Relaxed structures: Pm-3m YMg(100) on P-62m Pd2Ge(10-10)

8 cells of YMg(100) on 5 of Pd2Ge(10-10), with [010] along [1-213]; the film is strained by +2.5% and −2.0% in the plane and −0.1% along its normal. The learned potential PET-MAD placed the film on the substrate, for up to three pairs of terminations. DFT then relaxed up to 6 Å on each side of the interface, with the rest of the substrate held and the rest of the film rigid, and the same atoms of each slab alone.

The interface (30 Ge, 32 Mg, 60 Pd and 32 Y atoms), relaxed in r2SCAN+rVV10:
154
Lattice="3.4846 6.6682 0 -13.9385 6.6682 0 0 0 38.4" pbc="T T F"
Ge 0 0.129 6.685
Ge -10.454 6.798 6.685
Ge -6.969 6.798 6.685
Ge -3.484 6.798 6.685
Ge 0 6.798 6.685
Pd -8.712 5.047 6.777
Pd -5.228 5.047 6.777
Pd -1.743 5.047 6.777
Pd 1.742 5.047 6.777
Pd -8.712 11.715 6.777
Pd -3.484 2.725 7.03
Pd 0 2.725 7.03
Pd -10.454 9.393 7.03
Pd -6.969 9.393 7.03
Pd -3.484 9.393 7.03
Pd -1.743 0.9 8.255
Pd -12.197 7.568 8.255
Pd -8.713 7.569 8.255
Pd -5.228 7.568 8.255
Pd -1.743 7.569 8.255
Ge -5.227 3.393 8.641
Ge -1.743 3.393 8.641
Ge 1.742 3.393 8.641
Ge -8.712 10.061 8.641
Ge -5.227 10.061 8.641
Pd -10.455 5.433 9.035
Pd -6.97 5.433 9.035
Pd -3.485 5.433 9.035
Pd -0.001 5.433 9.035
Pd -10.455 12.101 9.035
Pd -3.486 1.993 10.245
Pd -0.001 1.993 10.245
Pd -10.455 8.662 10.245
Pd -6.97 8.662 10.245
Pd -3.486 8.662 10.245
Ge -12.197 6.673 10.57
Ge -8.712 6.673 10.57
Ge -5.228 6.673 10.57
Ge -1.743 6.673 10.57
Ge 1.742 6.673 10.57
Pd -8.712 4.216 10.948
Pd -5.228 4.216 10.948
Pd -1.743 4.216 10.948
Pd 1.742 4.216 10.948
Pd -8.712 10.884 10.948
Pd -10.433 12.653 12.346
Pd -10.503 5.917 12.4
Pd 0.001 5.942 12.44
Pd -1.739 1.572 12.501
Ge -3.451 3.405 12.53
Ge -0.002 3.354 12.528
Pd -6.945 5.941 12.455
Pd -3.487 6.015 12.463
Pd -8.773 8.156 12.487
Pd -5.324 8.235 12.498
Pd -1.628 8.243 12.506
Ge -3.441 9.947 12.453
Ge -10.418 9.953 12.462
Ge -7.097 9.986 12.527
Pd -12.193 8.16 12.691
Pd -5.241 10.797 13.849
Pd 1.883 4.285 13.887
Pd -5.231 4.23 14.101
Pd -1.784 4.318 14.133
Pd -8.832 11.05 14.142
Ge -9.11 6.634 14.405
Ge 2.22 6.783 14.433
Ge -5.437 6.751 14.502
Ge -1.574 6.751 14.467
Pd -3.493 8.5 14.61
Pd -7.312 8.507 14.789
Pd -3.275 1.901 14.868
Pd -0.105 2.284 14.886
Ge -12.22 6.822 14.91
Pd -10.388 8.737 14.951
Pd -7.31 5.605 15.673
Pd 0.362 5.638 15.654
Pd -3.481 5.905 15.835
Pd -10.275 5.038 15.969
Ge -5.431 9.583 15.963
Ge -5.247 2.869 16.113
Ge -12.099 10.158 16.15
Pd -10.586 12.13 16.379
Ge -2.469 3.686 16.511
Ge -8.563 9.957 16.475
Pd -9.246 7.206 17.216
Pd -12.865 8.065 17.236
Pd -1.129 7.135 17.305
Pd -3.744 8.458 17.455
Y -1.718 0.952 17.569
Pd -5.529 4.992 17.587
Y -6.585 7.695 17.96
Y -0.014 4.301 18.166
Y -8.256 4.496 18.345
Y -11.722 5.807 18.285
Y -10.489 9.35 18.505
Y -3.203 5.985 18.688
Y -4.974 2.692 18.979
Mg 0.789 1.681 20.084
Mg 2.772 5.398 20.17
Mg -0.362 6.777 20.25
Mg -9.147 6.964 20.19
Mg -5.906 5.392 20.399
Mg -4.306 8.527 20.354
Mg -7.54 10.031 20.36
Mg -2.203 3.348 20.488
Y -11.914 6.019 22.148
Y 0.337 4.296 22.219
Y -10.252 9.399 22.198
Y -4.993 2.688 22.346
Y -8.492 4.394 22.253
Y -3.154 6 22.275
Y -1.49 0.971 22.375
Y -6.756 7.694 22.378
Mg -2.355 3.515 24.185
Mg -5.839 5.182 24.185
Mg -9.324 6.849 24.185
Mg -0.612 6.849 24.185
Mg -12.809 8.516 24.185
Mg -4.097 8.516 24.185
Mg -7.582 10.183 24.185
Mg -11.066 11.85 24.185
Y -1.483 1.014 26.083
Y -4.968 2.681 26.083
Y -8.453 4.348 26.083
Y 0.259 4.348 26.083
Y -11.937 6.015 26.083
Y -3.226 6.015 26.083
Y -6.71 7.682 26.083
Y -10.195 9.349 26.083
Mg -2.353 3.514 27.95
Mg -5.838 5.181 27.95
Mg -9.322 6.848 27.95
Mg -0.611 6.848 27.95
Mg -12.807 8.515 27.95
Mg -4.095 8.515 27.95
Mg -7.58 10.182 27.95
Mg -11.064 11.849 27.95
Y -1.483 1.012 29.857
Y -4.968 2.679 29.857
Y -8.453 4.346 29.857
Y 0.259 4.346 29.857
Y -11.937 6.013 29.857
Y -3.226 6.013 29.857
Y -6.71 7.68 29.857
Y -10.195 9.347 29.857
Mg -2.353 3.512 31.795
Mg -5.837 5.179 31.795
Mg -9.322 6.846 31.795
Mg -0.61 6.846 31.795
Mg -12.807 8.513 31.795
Mg -4.095 8.513 31.795
Mg -7.58 10.18 31.795
Mg -11.064 11.847 31.795

The strained slab of Pm-3m YMg(100) alone (32 Mg and 32 Y atoms), relaxed in r2SCAN+rVV10:
64
Lattice="3.4846 6.6682 0 -13.9385 6.6682 0 0 0 26.88" pbc="T T F"
Y -1.477 0.974 6.836
Y -4.962 2.641 6.836
Y -8.446 4.308 6.836
Y 0.266 4.308 6.837
Y -11.931 5.975 6.836
Y -3.219 5.975 6.835
Y -6.705 7.643 6.836
Y -10.188 9.309 6.838
Mg -2.348 3.475 8.639
Mg -5.832 5.142 8.637
Mg -9.318 6.808 8.641
Mg -0.607 6.808 8.639
Mg -12.803 8.474 8.64
Mg -4.091 8.474 8.638
Mg -7.575 10.143 8.641
Mg -11.059 11.81 8.64
Y -1.478 0.974 10.524
Y -4.963 2.641 10.524
Y -8.445 4.307 10.524
Y 0.266 4.308 10.524
Y -11.932 5.975 10.525
Y -3.22 5.975 10.524
Y -6.704 7.641 10.524
Y -10.19 9.309 10.525
Mg -2.349 3.474 12.438
Mg -5.834 5.141 12.438
Mg -9.319 6.808 12.438
Mg -0.607 6.808 12.438
Mg -12.803 8.475 12.438
Mg -4.092 8.475 12.438
Mg -7.576 10.142 12.438
Mg -11.061 11.809 12.438
Y -1.478 0.973 14.336
Y -4.963 2.64 14.336
Y -8.447 4.308 14.336
Y 0.264 4.307 14.336
Y -11.932 5.975 14.336
Y -3.22 5.975 14.336
Y -6.705 7.642 14.336
Y -10.19 9.309 14.336
Mg -2.348 3.473 16.203
Mg -5.832 5.14 16.203
Mg -9.317 6.807 16.203
Mg -0.605 6.807 16.203
Mg -12.802 8.474 16.203
Mg -4.09 8.474 16.203
Mg -7.575 10.141 16.203
Mg -11.059 11.809 16.203
Y -1.478 0.972 18.11
Y -4.963 2.639 18.11
Y -8.447 4.306 18.11
Y 0.264 4.306 18.11
Y -11.932 5.973 18.11
Y -3.22 5.973 18.11
Y -6.705 7.64 18.11
Y -10.19 9.307 18.11
Mg -2.347 3.471 20.048
Mg -5.832 5.138 20.048
Mg -9.317 6.805 20.048
Mg -0.605 6.805 20.048
Mg -12.801 8.473 20.048
Mg -4.09 8.472 20.048
Mg -7.574 10.139 20.048
Mg -11.059 11.807 20.048

The interface (30 Ge, 32 Mg, 60 Pd and 32 Y atoms), relaxed in r2SCAN+rVV10:
154
Lattice="3.4846 6.6682 0 -13.9385 6.6682 0 0 0 38.4" pbc="T T F"
Pd -3.489 1.723 6.603
Pd -0.004 1.723 6.603
Pd -10.458 8.391 6.603
Pd -6.974 8.391 6.603
Pd -3.489 8.391 6.603
Ge -12.199 6.642 6.794
Ge -8.714 6.642 6.794
Ge -5.23 6.642 6.794
Ge -1.745 6.642 6.794
Ge 1.74 6.642 6.794
Pd -8.715 4.176 7.053
Pd -5.23 4.176 7.053
Pd -1.746 4.176 7.053
Pd 1.739 4.176 7.053
Pd -8.715 10.845 7.053
Ge -6.972 3.365 8.592
Ge -3.487 3.365 8.592
Ge -0.003 3.364 8.592
Pd -10.456 5.938 8.616
Pd -6.971 5.938 8.616
Pd -3.487 5.938 8.616
Pd -0.002 5.938 8.616
Ge -10.457 10.033 8.592
Ge -6.972 10.033 8.592
Pd -10.456 12.606 8.616
Pd -1.746 1.589 8.764
Pd -12.2 8.257 8.764
Pd -8.715 8.257 8.764
Pd -5.23 8.257 8.764
Pd -1.746 8.257 8.764
Pd -8.714 4.229 10.183
Pd -5.23 4.229 10.183
Pd -1.745 4.229 10.183
Pd 1.74 4.229 10.183
Pd -8.714 10.897 10.183
Ge -12.194 6.655 10.597
Ge -8.709 6.655 10.597
Ge -5.225 6.655 10.597
Ge -1.74 6.655 10.597
Ge 1.745 6.655 10.597
Pd -3.485 2.068 10.968
Pd -0.001 2.068 10.968
Pd -10.455 8.736 10.968
Pd -6.97 8.736 10.968
Pd -3.485 8.736 10.968
Pd -0.018 5.396 12.023
Pd -7 5.41 12.109
Pd -10.534 12.093 12.076
Pd -10.347 5.336 12.159
Pd -3.45 5.333 12.21
Ge -8.647 9.923 12.435
Ge -12.165 10.022 12.447
Ge -5.303 3.339 12.489
Ge -1.776 3.361 12.484
Ge -5.179 10.015 12.546
Pd -12.135 7.48 12.857
Pd -5.253 7.538 12.921
Pd -1.657 7.543 12.902
Pd -8.663 7.532 12.966
Pd 1.515 7.538 12.957
Pd -0.002 2.546 14.106
Pd -8.73 11.534 14.169
Ge 3.362 6.625 14.299
Pd -10.511 9.224 14.297
Pd -3.562 2.656 14.379
Pd -5.368 4.987 14.372
Pd 1.476 5.031 14.387
Ge -3.371 6.623 14.44
Pd -3.474 9.225 14.436
Pd -1.365 5.137 14.461
Pd -6.898 9.304 14.524
Pd -8.574 4.932 14.571
Ge -10.379 6.589 14.557
Ge -6.991 6.831 14.701
Ge 0.126 7.01 15.295
Pd -12.33 7.392 15.829
Ge -1.655 3.122 15.859
Ge 1.555 3.23 15.999
Ge -5.242 3.279 16.147
Pd -5.045 7.546 16.12
Ge -8.867 9.542 16.121
Pd -10.341 11.478 16.323
Pd -3.385 4.899 16.413
Ge -5.08 9.999 16.467
Pd -7.399 11.48 16.58
Pd -2.192 7.495 16.713
Pd -6.788 5.47 17.009
Pd 1.753 6.39 17.261
Pd -9.933 7.456 17.255
Pd -0.085 2.181 17.583
Y -0.607 5.121 17.855
Y -3.041 2.001 18.083
Y -7.234 8.273 18.107
Y -12.661 6.473 18.447
Y -4.221 6.37 18.528
Y -11.036 9.819 18.512
Y -6.346 3.144 18.699
Y -9.194 5.132 18.673
Mg 1.816 6.01 20.066
Mg -0.026 2.521 20.201
Mg -1.554 7.321 20.375
Mg -10.028 7.549 20.413
Mg -3.221 4.111 20.534
Mg -6.737 5.909 20.526
Mg -8.374 10.649 20.479
Mg -5.214 9.026 20.643
Y -12.836 6.663 22.215
Y -11.178 10.072 22.215
Y -2.434 1.59 22.345
Y -5.893 3.276 22.302
Y -0.626 4.954 22.304
Y -9.367 4.966 22.364
Y -4.109 6.627 22.382
Y -7.681 8.273 22.446
Mg 0.204 2.465 24.217
Mg -3.281 4.132 24.217
Mg -6.766 5.799 24.217
Mg 1.946 5.799 24.217
Mg -10.25 7.466 24.217
Mg -1.539 7.466 24.217
Mg -5.023 9.133 24.217
Mg -8.508 10.8 24.217
Y -2.41 1.631 26.115
Y -5.895 3.298 26.115
Y -9.379 4.965 26.115
Y -0.668 4.965 26.115
Y -12.864 6.633 26.115
Y -4.152 6.633 26.115
Y -7.637 8.3 26.115
Y -11.122 9.967 26.115
Mg 0.205 2.464 27.983
Mg -3.279 4.131 27.983
Mg -6.764 5.798 27.983
Mg 1.948 5.798 27.983
Mg -10.249 7.465 27.983
Mg -1.537 7.465 27.983
Mg -5.022 9.132 27.983
Mg -8.506 10.799 27.983
Y -2.41 1.63 29.89
Y -5.894 3.297 29.89
Y -9.379 4.964 29.89
Y -0.668 4.964 29.89
Y -12.864 6.631 29.89
Y -4.152 6.631 29.89
Y -7.637 8.298 29.89
Y -11.121 9.965 29.89
Mg 0.206 2.462 31.827
Mg -3.279 4.129 31.827
Mg -6.764 5.796 31.827
Mg 1.948 5.796 31.827
Mg -10.248 7.463 31.827
Mg -1.537 7.463 31.827
Mg -5.021 9.13 31.827
Mg -8.506 10.797 31.827

The interface (30 Ge, 32 Mg, 60 Pd and 32 Y atoms), relaxed in r2SCAN+rVV10:
154
Lattice="3.4846 6.6682 0 -13.9385 6.6682 0 0 0 38.4" pbc="T T F"
Pd -1.746 0.9 6.5
Pd -12.2 7.569 6.5
Pd -8.715 7.569 6.5
Pd -5.231 7.569 6.5
Pd -1.746 7.568 6.5
Ge -5.229 3.347 6.87
Ge -1.744 3.347 6.87
Ge 1.74 3.347 6.87
Ge -8.714 10.015 6.87
Ge -5.229 10.015 6.87
Pd -10.459 5.309 7.248
Pd -6.974 5.309 7.248
Pd -3.489 5.309 7.248
Pd -0.005 5.309 7.248
Pd -10.459 11.977 7.248
Pd -3.486 2.091 8.396
Pd -0.001 2.091 8.396
Pd -10.455 8.759 8.396
Pd -6.97 8.759 8.396
Pd -3.486 8.759 8.396
Ge -12.199 6.678 8.704
Ge -8.714 6.678 8.704
Ge -5.229 6.678 8.704
Ge -1.745 6.678 8.704
Ge 1.74 6.678 8.704
Pd -8.714 4.237 9.187
Pd -5.229 4.237 9.187
Pd -1.744 4.237 9.187
Pd 1.74 4.237 9.187
Pd -8.714 10.905 9.187
Pd -1.744 1.548 10.647
Pd -12.198 8.216 10.647
Pd -8.713 8.216 10.647
Pd -5.228 8.216 10.647
Pd -1.744 8.216 10.647
Ge -3.485 3.329 10.688
Ge -0.001 3.329 10.688
Pd -10.455 5.981 10.697
Pd -6.97 5.981 10.697
Pd -3.485 5.981 10.697
Pd -0.001 5.981 10.697
Ge -10.455 9.997 10.688
Ge -6.97 9.997 10.688
Ge -3.485 9.997 10.688
Pd -10.455 12.649 10.697
Pd -8.714 4.219 12.131
Pd -5.262 4.213 12.183
Pd -8.739 10.99 12.236
Pd -1.68 4.197 12.255
Pd 1.719 4.22 12.296
Ge -8.661 6.667 12.58
Ge -5.377 6.689 12.585
Ge -1.621 6.655 12.598
Ge -12.153 6.745 12.672
Ge 1.716 6.671 12.668
Pd -3.456 2.006 12.871
Pd -10.409 8.694 12.946
Pd -7.028 8.742 12.864
Pd 0.014 1.9 13.045
Pd -3.492 8.589 12.979
Pd -3.528 5.581 13.922
Pd -7.082 5.167 14.149
Pd -10.311 5.439 14.134
Pd -10.51 12.159 14.288
Ge -5.093 3.304 14.43
Pd 0.02 5.142 14.403
Ge -5.4 10.005 14.386
Ge -1.987 3.342 14.548
Ge -8.71 10.06 14.472
Ge -12.021 10.091 14.681
Pd -8.548 7.532 14.871
Pd -5.64 7.469 14.912
Pd -1.48 7.596 14.943
Pd 1.495 7.551 15.058
Pd -11.93 7.672 15.082
Ge -3.567 6.962 16.041
Pd -3.566 9.508 15.96
Pd -0.103 2.711 16.133
Pd -5.13 4.915 16.222
Pd -6.973 9.452 16.251
Pd -8.502 11.8 16.342
Pd -2.109 5.05 16.357
Ge -0.004 0.195 16.457
Ge -10.044 6.638 16.598
Pd -9.804 9.336 16.638
Ge -0.081 6.412 16.669
Pd -7.703 5.498 16.818
Pd 1.887 4.677 16.91
Pd -3.059 2.681 17.248
Ge -5.128 8.147 17.65
Y -11.877 8.524 18.155
Y -2.078 8.595 18.198
Y -7.889 7.613 18.395
Y -6.04 10.881 18.353
Y -0.694 4.059 18.572
Y -4.155 5.405 18.621
Y 1.575 7.279 18.73
Y -9.705 11.627 18.674
Mg -6.864 4.669 20.294
Mg -3.307 2.931 20.433
Mg -5.025 8.154 20.392
Mg 1.796 4.531 20.638
Mg -1.48 6.431 20.61
Mg -10.403 6.477 20.56
Mg 0.309 1.41 20.763
Mg -8.513 9.633 20.774
Y -4.176 5.545 22.349
Y -0.789 3.844 22.445
Y -7.613 7.098 22.394
Y -2.448 8.946 22.361
Y -5.923 10.565 22.399
Y 1.055 7.163 22.46
Y -11.09 8.877 22.521
Y -9.435 12.203 22.453
Mg 0.175 1.362 24.312
Mg -3.31 3.029 24.312
Mg -6.795 4.696 24.312
Mg 1.917 4.696 24.312
Mg -10.279 6.363 24.312
Mg -1.568 6.363 24.312
Mg -5.052 8.03 24.312
Mg -8.537 9.697 24.312
Y -0.697 3.863 26.211
Y -4.181 5.53 26.211
Y -7.666 7.197 26.211
Y 1.046 7.197 26.211
Y -11.15 8.864 26.211
Y -2.439 8.864 26.211
Y -5.923 10.531 26.211
Y -9.408 12.198 26.211
Mg 0.176 1.361 28.078
Mg -3.308 3.028 28.078
Mg -6.793 4.695 28.078
Mg 1.919 4.695 28.078
Mg -10.278 6.362 28.078
Mg -1.566 6.362 28.078
Mg -5.051 8.029 28.078
Mg -8.535 9.696 28.078
Y -0.696 3.861 29.985
Y -4.181 5.528 29.985
Y -7.666 7.195 29.985
Y 1.046 7.195 29.985
Y -11.15 8.862 29.985
Y -2.439 8.862 29.985
Y -5.923 10.529 29.985
Y -9.408 12.196 29.985
Mg 0.177 1.359 31.922
Mg -3.308 3.026 31.922
Mg -6.793 4.693 31.922
Mg 1.919 4.693 31.922
Mg -10.277 6.361 31.922
Mg -1.566 6.36 31.922
Mg -5.05 8.027 31.922
Mg -8.535 9.695 31.922
